Relaxed crystal structures

SrGaGeH (P3m1), relaxed in PBE:
{"group": "P3m1", "cell": {"a": 4.253, "c": 5.016}, "sites": [["Sr", "1a", 0, 0, 0], ["Ga", "1b", "1/3", "2/3", 0.4418], ["Ge", "1c", "2/3", "1/3", 0.5632], ["H", "1b", "1/3", "2/3", 0.0907]]}

SrAlGeH (P3m1), relaxed in PBE:
{"group": "P3m1", "cell": {"a": 4.268, "c": 4.98}, "sites": [["Sr", "1a", 0, 0, 0], ["Al", "1b", "1/3", "2/3", 0.4562], ["Ge", "1c", "2/3", "1/3", 0.5604], ["H", "1b", "1/3", "2/3", 0.1049]]}

LiSrHTe (P3m1), relaxed in PBE:
{"group": "P3m1", "cell": {"a": 4.522, "c": 4.842}, "sites": [["Sr", "1a", 0, 0, 0], ["Li", "1b", "1/3", "2/3", 0.4299], ["Te", "1c", "2/3", "1/3", 0.5278], ["H", "1b", "1/3", "2/3", 0.049]]}

LiYTe2 (P3m1), relaxed in PBE:
{"group": "P3m1", "cell": {"a": 4.409, "c": 7.521}, "sites": [["Y", "1a", 0, 0, 0], ["Li", "1b", "1/3", "2/3", 0.5866], ["Te", "1c", "2/3", "1/3", 0.7506], ["Te", "1b", "1/3", "2/3", 0.2208]]}

LiLaTe2 (P3m1), relaxed in PBE:
{"group": "P3m1", "cell": {"a": 4.625, "c": 7.56}, "sites": [["La", "1a", 0, 0, 0], ["Li", "1b", "1/3", "2/3", 0.5917], ["Te", "1c", "2/3", "1/3", 0.7419], ["Te", "1b", "1/3", "2/3", 0.2267]]}

YCuTe2 (P3m1), relaxed in PBE:
{"group": "P3m1", "cell": {"a": 4.365, "c": 6.914}, "sites": [["Y", "1a", 0, 0, 0], ["Cu", "1b", "1/3", "2/3", 0.6269], ["Te", "1c", "2/3", "1/3", 0.7244], ["Te", "1b", "1/3", "2/3", 0.2456]]}

CaLaAsTe (P3m1), relaxed in PBE:
{"group": "P3m1", "cell": {"a": 4.38, "c": 7.702}, "sites": [["Te", "1a", 0, 0, 0], ["La", "1b", "1/3", "2/3", 0.2814], ["As", "1c", "2/3", "1/3", 0.5], ["Ca", "1b", "1/3", "2/3", 0.739]]}

LiTbTe2 (P3m1), relaxed in PBE:
{"group": "P3m1", "cell": {"a": 4.422, "c": 7.523}, "sites": [["Tb", "1a", 0, 0, 0], ["Li", "1b", "1/3", "2/3", 0.5881], ["Te", "1c", "2/3", "1/3", 0.7493], ["Te", "1b", "1/3", "2/3", 0.2219]]}
